Relaxed surfaces of Hf2Ta2C3 (R-3m)

Miller indices refer to the conventional cell with roughly a = 3.2 Å, c = 30.7 Å. A slab's termination, or an adsorbate's site, needn't be the most stable one. Unless it was free, the lattice is the bulk crystal's, which may come from another functional.

A (0001) slab (3 C, 2 Hf and 2 Ta atoms), relaxed in r2SCAN:
7
Lattice="3.2054 0 0 -1.6027 2.776 0 0 0 22.8538" pbc="T T F"
Ta 0 0 7.589
C 0 1.851 8.625
Hf 1.603 0.925 10.131
C 0 0 11.427
Hf 0 1.851 12.723
C 1.603 0.925 14.229
Ta 0 0 15.264

A (0001) slab with H added as an adsorbate (12 C, 1 H, 8 Hf and 8 Ta atoms), relaxed in r2SCAN with the first 16 atoms held:
29
Lattice="6.4109 0 0 -3.2054 5.552 0 0 0 22.8538" pbc="T T F"
Ta 0 0 6.339
Ta 3.205 0 6.339
Ta -1.603 2.776 6.339
Ta 1.603 2.776 6.339
C 0 1.851 7.375
C 3.205 1.851 7.375
C -1.603 4.627 7.375
C 1.603 4.627 7.375
Hf 1.603 0.925 8.881
Hf 4.808 0.925 8.881
Hf 0 3.701 8.881
Hf 3.205 3.701 8.881
C 0 0 10.177
C 3.205 0 10.177
C -1.603 2.776 10.177
C 1.603 2.776 10.177
Hf -0.005 1.848 11.487
Hf 3.212 1.848 11.488
Hf -1.602 4.627 11.478
Hf 1.603 4.634 11.488
C 4.81 0.926 12.922
C 1.604 0.932 12.965
C 0.007 3.699 12.965
C 3.202 3.699 12.965
Ta 0 0.002 14.025
Ta 3.209 0.002 14.026
Ta -1.601 2.774 14.025
Ta 1.605 2.777 14.037
H -1.6 4.628 14.986

A (0001) slab with H added as an adsorbate (12 C, 1 H, 8 Hf and 8 Ta atoms), relaxed in r2SCAN with the first 16 atoms held:
29
Lattice="6.4109 0 0 -3.2054 5.552 0 0 0 22.8538" pbc="T T F"
Ta 0 0 6.339
Ta 3.205 0 6.339
Ta -1.603 2.776 6.339
Ta 1.603 2.776 6.339
C 0 1.851 7.375
C 3.205 1.851 7.375
C -1.603 4.627 7.375
C 1.603 4.627 7.375
Hf 1.603 0.925 8.881
Hf 4.808 0.925 8.881
Hf 0 3.701 8.881
Hf 3.205 3.701 8.881
C 0 0 10.177
C 3.205 0 10.177
C -1.603 2.776 10.177
C 1.603 2.776 10.177
Hf 0 1.849 11.485
Hf 3.205 1.851 11.486
Hf -1.604 4.627 11.485
Hf 1.604 4.627 11.485
C 0 3.701 12.863
C 1.597 0.922 12.986
C 4.814 0.922 12.986
C 3.205 3.708 12.986
Ta 0 0 14.031
Ta -1.57 2.795 14.043
Ta 1.57 2.795 14.043
Ta 0 5.514 14.043
H 0 3.701 15.169
